Relaxed point defects in CdHg2Te3 (Cc)

Each is one defect in a periodic cell, named by the atoms that it adds and removes. Nearby atoms may have rearranged, and its site needn't be the most stable one. Unless it was free, the lattice is the bulk crystal's, which may come from another functional.

Hg in place of one Te atom (Cd16Hg33Te47, charge +2), relaxed in r2SCAN+rVV10:
96
Lattice="-15.9767 0 0.0072 2.666 13.8353 -7.5346 2.666 -13.8353 -7.5346" pbc="T T T"
Te -10.574 1.153 -12.258
Te -2.666 1.164 -12.253
Te -6.67 3.423 -12.286
Te 1.29 3.489 -12.305
Te -2.654 -3.452 -12.238
Te -10.627 -3.449 -12.226
Te -6.63 -1.165 -12.228
Te 1.37 -1.128 -12.233
Hg 0.009 -3.435 -11.355
Hg -3.973 -5.762 -11.288
Hg 4.002 -5.758 -11.321
Hg -7.963 -3.465 -11.282
Cd -11.948 -1.142 -11.296
Cd -3.967 -1.147 -11.302
Hg -0.029 1.14 -11.288
Hg -4.001 3.465 -11.292
Cd -0.026 5.758 -11.252
Hg -7.919 1.106 -11.212
Cd -7.651 5.759 -11.186
Hg 3.734 3.045 -11.121
Te -11.931 -10.437 -8.451
Te -3.996 -10.377 -8.487
Te -7.929 -8.055 -8.511
Te -0.033 -8.082 -8.468
Te -3.954 -5.758 -8.468
Te -11.942 -5.693 -8.453
Te -7.967 -3.474 -8.469
Te -0.029 -3.419 -8.518
Te -11.963 -1.124 -8.479
Te -3.982 -1.149 -8.49
Te 0.042 1.171 -8.471
Te -4.004 3.456 -8.48
Te -0.044 5.761 -8.458
Te -3.978 8.073 -8.468
Te 0.01 10.364 -8.485
Te -7.962 1.107 -8.433
Te -11.931 3.509 -8.419
Te -8.002 5.766 -8.446
Te -11.964 8.033 -8.405
Te -7.965 10.406 -8.431
Hg 2.693 -8.066 -8.089
Cd 2.633 -12.721 -7.553
Hg -1.335 -10.48 -7.619
Hg -9.218 -10.355 -7.59
Cd -9.263 -5.792 -7.55
Cd -1.29 -5.718 -7.556
Hg 2.586 -3.385 -7.605
Cd -5.292 -12.686 -7.534
Hg -5.273 -8.053 -7.513
Hg -5.299 -3.459 -7.546
Hg -9.324 -1.2 -7.504
Hg -1.343 -1.097 -7.516
Cd -5.285 1.14 -7.523
Cd -13.282 1.173 -7.51
Hg -9.238 3.4 -7.493
Hg -1.364 3.418 -7.508
Hg -5.289 5.772 -7.508
Hg 2.562 5.754 -7.488
Cd -9.277 8.107 -7.529
Cd -1.328 8.091 -7.509
Hg -5.282 10.382 -7.512
Hg 2.638 10.388 -7.512
Hg -1.35 12.646 -7.509
Hg -9.336 12.712 -7.503
Te -13.243 -3.462 -4.752
Hg -13.277 -8.07 -4.693
Te -5.328 -8.074 -4.701
Te -1.363 -5.795 -4.734
Te -9.333 -5.731 -4.732
Te -5.336 -3.472 -4.721
Te -1.291 -1.176 -4.704
Te -9.295 -1.145 -4.695
Te -13.303 1.136 -4.697
Te -5.316 1.139 -4.715
Te -9.305 3.454 -4.693
Te -1.328 3.464 -4.69
Te -13.295 5.759 -4.672
Te -5.306 5.767 -4.698
Te -9.295 8.077 -4.719
Te -1.317 8.07 -4.698
Hg -2.698 -3.433 -3.767
Cd -14.609 -1.18 -3.76
Cd -6.631 -1.162 -3.765
Hg -10.642 1.148 -3.751
Hg -2.657 1.126 -3.812
Hg 1.326 3.448 -3.783
Hg -6.631 3.452 -3.777
Cd -10.616 5.775 -3.806
Cd -2.648 5.77 -3.772
Hg -6.655 -5.775 -3.744
Hg -10.605 -3.405 -3.678
Hg 1.102 -5.355 -3.579
Te -6.648 -1.146 -0.951
Te -2.654 1.095 -0.981
Te -14.641 -1.164 -0.942
Te -10.622 1.141 -0.933

One Hg vacancy (Cd16Hg31Te48, charge -2), relaxed in r2SCAN+rVV10:
95
Lattice="-15.9767 0 0.0072 2.666 13.8353 -7.5346 2.666 -13.8353 -7.5346" pbc="T T T"
Te -6.66 3.485 -12.276
Te 1.382 3.465 -12.27
Te -10.661 -3.484 -12.241
Te -2.632 -3.466 -12.221
Te 1.338 -1.176 -12.213
Te -6.642 -1.132 -12.22
Te -10.685 1.178 -12.248
Te -2.644 1.156 -12.229
Hg -3.994 -5.778 -11.272
Hg -7.997 -3.437 -11.297
Cd -11.955 -1.152 -11.304
Cd -3.968 -1.16 -11.298
Hg -8.028 1.205 -11.331
Hg 0.048 1.183 -11.304
Hg -4.02 3.477 -11.313
Hg -11.869 3.67 -11.35
Cd -8.117 5.753 -11.343
Cd 0.053 5.757 -11.325
Hg 0.047 -3.529 -11.239
Hg -11.933 -5.751 -11.062
Te -3.962 -10.364 -8.452
Te -8.029 -8.093 -8.457
Te -8.005 -3.485 -8.462
Te -11.985 -1.163 -8.47
Te -3.987 -1.164 -8.469
Te -7.967 1.156 -8.479
Te -0.005 1.153 -8.465
Te -11.992 3.475 -8.509
Te -3.978 3.46 -8.473
Te -7.994 5.763 -8.507
Te 0.016 5.773 -8.489
Te -11.97 8.067 -8.489
Te -3.976 8.069 -8.464
Te -7.987 10.382 -8.491
Te -0.016 10.389 -8.485
Te 0.361 -8.031 -8.377
Te -3.944 -5.781 -8.444
Te 0.057 -3.48 -8.425
Te -12.17 -10.098 -8.327
Te -12.122 -6.059 -8.318
Cd -13.242 -12.564 -7.564
Hg -9.523 -10.439 -7.625
Hg -1.256 -10.123 -7.61
Cd -1.232 -5.884 -7.584
Cd -9.44 -5.774 -7.584
Hg -13.143 -3.605 -7.582
Cd 2.667 1.162 -7.552
Hg 2.652 10.377 -7.559
Cd -5.293 -12.672 -7.517
Hg -5.374 -8.068 -7.542
Hg -5.331 -3.489 -7.524
Hg -1.308 -1.193 -7.514
Hg -9.315 -1.143 -7.525
Cd -5.305 1.155 -7.526
Hg -9.341 3.451 -7.53
Hg -1.315 3.476 -7.482
Hg -13.304 5.776 -7.454
Hg -5.334 5.763 -7.522
Cd -9.306 8.072 -7.536
Cd -1.307 8.066 -7.509
Hg -5.334 10.368 -7.514
Hg -9.321 12.687 -7.518
Hg -1.302 12.734 -7.509
Te -13.267 -8.065 -5.093
Te -5.3 -8.067 -4.698
Te -9.343 -5.788 -4.727
Te -1.27 -5.783 -4.728
Te -13.368 -3.472 -4.717
Te -5.313 -3.468 -4.692
Te -9.305 -1.167 -4.691
Te -1.331 -1.128 -4.682
Te -13.323 1.176 -4.71
Te -5.302 1.156 -4.702
Te -9.322 3.459 -4.698
Te -1.303 3.496 -4.671
Te -5.285 5.765 -4.687
Te -1.276 8.038 -4.694
Te -9.32 8.07 -4.708
Te -13.336 5.752 -4.648
Hg -14.509 -5.967 -3.788
Hg -6.695 -5.78 -3.77
Hg -10.717 -3.484 -3.814
Hg -2.611 -3.496 -3.795
Cd -14.627 -1.145 -3.758
Cd -6.633 -1.148 -3.766
Hg -10.663 1.133 -3.747
Hg -2.632 1.209 -3.692
Hg -6.656 3.468 -3.747
Cd -10.665 5.768 -3.745
Cd -2.653 5.785 -3.611
Hg -14.625 3.422 -3.535
Te -6.649 -1.15 -0.936
Te -14.657 -1.114 -0.928
Te -10.638 1.169 -0.916
Te -2.658 1.216 -0.88
